Relaxed surfaces of LuPd5Ni4Ti2 (P4/mmm)

Miller indices refer to the conventional cell with roughly a = 3.9 Å, c = 11.4 Å. A slab's termination, or an adsorbate's site, needn't be the most stable one. Unless it was free, the lattice is the bulk crystal's, which may come from another functional.

A (001) slab (1 Lu, 4 Ni, 5 Pd and 2 Ti atoms), relaxed in r2SCAN with the first 4 atoms held:
12
Lattice="3.8394 0 0 0 3.8394 0 0 0 24.5967" pbc="T T F"
Ti 0 0 11.272
Pd 1.92 1.92 11.306
Pd 1.92 0 13.287
Pd 0 1.92 13.287
Lu 0 0 7.551
Pd 1.92 1.92 7.816
Ni 1.92 0 9.589
Ni 0 1.92 9.589
Pd 1.92 1.92 15.301
Ti 0 0 15.359
Ni 1.92 0 16.941
Ni 0 1.92 16.941

A (113) slab (5 Lu, 20 Ni, 25 Pd and 10 Ti atoms), relaxed in r2SCAN:
60
Lattice="5.4298 0 0 2.7149 13.9573 0 0 0 24.2067" pbc="T T F"
Lu 5.43 12.343 7.507
Pd 2.715 2.916 7.619
Pd 1.345 5.386 7.652
Pd 4.084 5.386 7.652
Pd 5.43 7.789 7.726
Pd 2.715 12.39 7.737
Ni 1.367 0.755 7.849
Ni 4.063 0.755 7.849
Ti 5.43 2.926 7.826
Ni 3.97 9.906 7.809
Ni 6.889 9.906 7.809
Ti 2.715 7.845 7.908
Ti 2.715 1.372 9.772
Ti 5.43 6.221 9.844
Pd 5.43 1.375 9.9
Pd 1.357 3.798 9.88
Pd 4.073 3.798 9.88
Pd 2.715 6.182 9.934
Ni 4.082 8.372 9.862
Ni 6.778 8.372 9.862
Lu 2.715 10.823 9.943
Pd 5.43 10.827 9.864
Ni 4.129 13.168 9.935
Ni 6.73 13.168 9.935
Ni 1.343 6.802 12.01
Ni 4.086 6.802 12.01
Ti 2.715 13.72 12.005
Pd 1.357 2.226 12.103
Pd 4.072 2.226 12.103
Pd 5.43 4.626 12.134
Pd 2.715 9.205 12.103
Lu 5.43 9.205 12.103
Pd 5.43 13.783 12.073
Ti 2.715 4.689 12.201
Ni 4.086 11.607 12.196
Ni 6.773 11.607 12.196
Pd 1.358 0.654 14.326
Pd 4.072 0.654 14.326
Pd 2.715 3.077 14.307
Ni 1.301 5.241 14.271
Ni 4.129 5.241 14.271
Lu 2.715 7.586 14.264
Pd 5.43 7.582 14.343
Ni 4.082 10.037 14.345
Ni 6.778 10.037 14.345
Pd 2.715 12.227 14.272
Ti 5.43 3.08 14.435
Ti 5.43 12.188 14.363
Ti 2.715 10.564 16.299
Ti 2.715 1.526 16.381
Ni 1.348 3.697 16.357
Ni 4.082 3.697 16.357
Ni 3.97 8.503 16.397
Ni 6.889 8.503 16.397
Pd 2.715 6.019 16.47
Pd 5.43 10.62 16.481
Pd 5.43 1.536 16.588
Pd 4.084 13.023 16.555
Pd 6.775 13.023 16.555
Lu 5.43 6.066 16.7

A (112) slab (5 Lu, 20 Ni, 25 Pd and 10 Ti atoms), relaxed in r2SCAN with the first 24 atoms held:
60
Lattice="5.4298 0 0 0 12.5679 0 0 0 26.9962" pbc="T T F"
Ni 1.357 10.246 11.291
Ni 4.072 10.246 11.291
Lu 0 7.876 11.661
Pd 2.715 7.876 11.661
Ni 1.357 5.506 12.031
Ni 4.072 5.506 12.031
Pd 0 3.379 12.517
Ti 2.715 3.41 12.532
Pd 1.357 1.006 12.885
Pd 4.072 1.006 12.885
Ti 0 11.169 13.239
Pd 2.715 11.201 13.254
Ni 1.357 9.073 13.74
Ni 4.072 9.073 13.74
Pd 0 6.703 14.11
Lu 2.715 6.703 14.11
Ni 1.357 4.333 14.479
Ni 4.072 4.333 14.479
Ti 0 2.237 14.98
Pd 2.715 2.206 14.965
Pd 1.357 12.401 15.334
Pd 4.072 12.401 15.334
Pd 0 10.028 15.702
Ti 2.715 9.997 15.687
Pd 0 5.787 7.7
Pd 1.343 3.388 7.948
Pd 4.087 3.388 7.948
Ti 2.715 5.608 7.899
Pd 2.715 0.933 8.344
Ti 0 0.957 8.548
Ni 1.353 11.412 8.94
Ni 4.076 11.412 8.94
Lu 2.715 9.059 9.074
Pd 0 9.058 9.217
Ni 1.408 6.702 9.609
Ni 4.022 6.702 9.609
Ti 0 4.573 9.975
Pd 2.715 4.524 10.105
Pd 1.354 2.177 10.421
Pd 4.076 2.177 10.421
Ti 2.715 12.319 10.715
Pd 0 12.381 10.858
Ni 1.363 7.902 16.159
Ni 4.067 7.902 16.159
Lu 0 5.502 16.536
Pd 2.715 5.51 16.591
Ni 1.389 3.175 16.937
Ni 4.041 3.175 16.937
Pd 0 1.015 17.392
Ti 2.715 1.046 17.363
Pd 1.369 11.202 17.808
Pd 4.061 11.202 17.808
Ti 0 8.782 17.994
Pd 2.715 8.852 18.124
Ni 1.247 6.778 18.47
Ni 4.183 6.778 18.47
Pd 0 4.355 18.982
Ni 1.473 2.113 19.108
Ni 3.957 2.113 19.108
Lu 2.715 4.487 19.16

A (100) slab (3 Lu, 12 Ni, 15 Pd and 6 Ti atoms), relaxed in r2SCAN with the first 12 atoms held:
36
Lattice="3.8394 0 0 0 11.3345 0 0 0 24.8385" pbc="T T F"
Lu 0 0 11.459
Ni 1.92 1.978 11.459
Ti 0 3.652 11.459
Pd 1.92 5.667 11.459
Ti 0 7.683 11.459
Ni 1.92 9.357 11.459
Pd 1.92 0 13.379
Ni 0 1.978 13.379
Pd 1.92 3.686 13.379
Pd 0 5.667 13.379
Pd 1.92 7.648 13.379
Ni 0 9.357 13.379
Lu 0 0 7.376
Pd 1.92 5.667 7.537
Ti 0 3.564 7.742
Ti 0 7.77 7.742
Ni 1.92 1.988 7.81
Ni 1.92 9.346 7.81
Pd 1.92 0 9.454
Ni 0 1.948 9.51
Pd 0 5.667 9.464
Ni 0 9.386 9.51
Pd 1.92 3.733 9.568
Pd 1.92 7.602 9.568
Lu 0 0 15.294
Ni 1.92 1.98 15.32
Pd 1.92 5.667 15.347
Ni 1.92 9.354 15.32
Ti 0 3.665 15.364
Ti 0 7.669 15.364
Ni 0 1.965 17.013
Ni 0 9.369 17.013
Pd 1.92 0 17.2
Pd 1.92 3.646 17.218
Pd 0 5.667 17.234
Pd 1.92 7.688 17.218
